Relaxed crystal structures

Pb2LuSbO6 (R3), relaxed in r2SCAN+rVV10:
{"group": "R3", "cell": {"a": 5.828, "c": 14.275}, "sites": [["Lu", "3a", 0, 0, 0.005], ["Sb", "3a", 0, 0, 0.5014], ["Pb", "3a", 0, 0, 0.2703], ["Pb", "3a", 0, 0, 0.7694], ["O", "9b", 0.1261, 0.3623, 0.0812], ["O", "9b", 0.8808, 0.6604, 0.9077]]}

Pb2ScSbO6 (R3), relaxed in r2SCAN+rVV10:
{"group": "R3", "cell": {"a": 5.723, "c": 14.033}, "sites": [["Sc", "3a", 0, 0, 0.005], ["Sb", "3a", 0, 0, 0.502], ["Pb", "3a", 0, 0, 0.2666], ["Pb", "3a", 0, 0, 0.7675], ["O", "9b", 0.1359, 0.3513, 0.0815], ["O", "9b", 0.8719, 0.6661, 0.9104]]}

Pb2GaSbO6 (R3), relaxed in r2SCAN+rVV10:
{"group": "R3", "cell": {"a": 5.6, "c": 13.679}, "sites": [["Ga", "3a", 0, 0, 0.004], ["Sb", "3a", 0, 0, 0.5024], ["Pb", "3a", 0, 0, 0.26], ["Pb", "3a", 0, 0, 0.7604], ["O", "9b", 0.1383, 0.3397, 0.0814], ["O", "9b", 0.8669, 0.6719, 0.9147]]}

AgBi2SbO6 (R3), relaxed in r2SCAN+rVV10:
{"group": "R3", "cell": {"a": 5.905, "c": 14.229}, "sites": [["Ag", "3a", 0, 0, 0.015], ["Sb", "3a", 0, 0, 0.47], ["Bi", "3a", 0, 0, 0.253], ["Bi", "3a", 0, 0, 0.766], ["O", "9b", 0.0808, 0.4103, 0.0398], ["O", "9b", 0.9217, 0.6537, 0.8697]]}

Pb2InSbO6 (R3), relaxed in r2SCAN+rVV10:
{"group": "R3", "cell": {"a": 5.79, "c": 14.058}, "sites": [["In", "3a", 0, 0, 0.005], ["Sb", "3a", 0, 0, 0.5018], ["Pb", "3a", 0, 0, 0.2674], ["Pb", "3a", 0, 0, 0.7656], ["O", "9b", 0.122, 0.3616, 0.0796], ["O", "9b", 0.885, 0.663, 0.9087]]}

Pb2LuSbO6 (C2), relaxed in r2SCAN+rVV10:
{"group": "I2", "cell": {"a": 5.862, "b": 5.825, "c": 8.179, "beta": 89.23}, "sites": [["Lu", "2a", 0, 0.01, 0], ["Sb", "2b", 0, 0.0028, 0.5], ["Pb", "4c", 0.4867, 0.0388, 0.2481], ["O", "4c", 0.9377, -0.0197, 0.2628], ["O", "4c", 0.2704, 0.2535, 0.0385], ["O", "4c", 0.2577, 0.7335, 0.0372]]}

LiBi2SbO6 (R3), relaxed in r2SCAN+rVV10:
{"group": "R3", "cell": {"a": 5.649, "c": 14.051}, "sites": [["Li", "3a", 0, 0, 0.025], ["Sb", "3a", 0, 0, 0.5096], ["Bi", "3a", 0, 0, 0.2941], ["Bi", "3a", 0, 0, 0.7962], ["O", "9b", 0.1023, 0.3685, 0.0824], ["O", "9b", 0.9073, 0.6714, 0.9125]]}

Pb2BiSbO6 (R3), relaxed in r2SCAN+rVV10:
{"group": "R3", "cell": {"a": 5.978, "c": 14.647}, "sites": [["Bi", "3a", 0, 0, 0.018], ["Sb", "3a", 0, 0, 0.5099], ["Pb", "3a", 0, 0, 0.284], ["Pb", "3a", 0, 0, 0.785], ["O", "9b", 0.1148, 0.3793, 0.088], ["O", "9b", 0.8939, 0.6541, 0.9111]]}
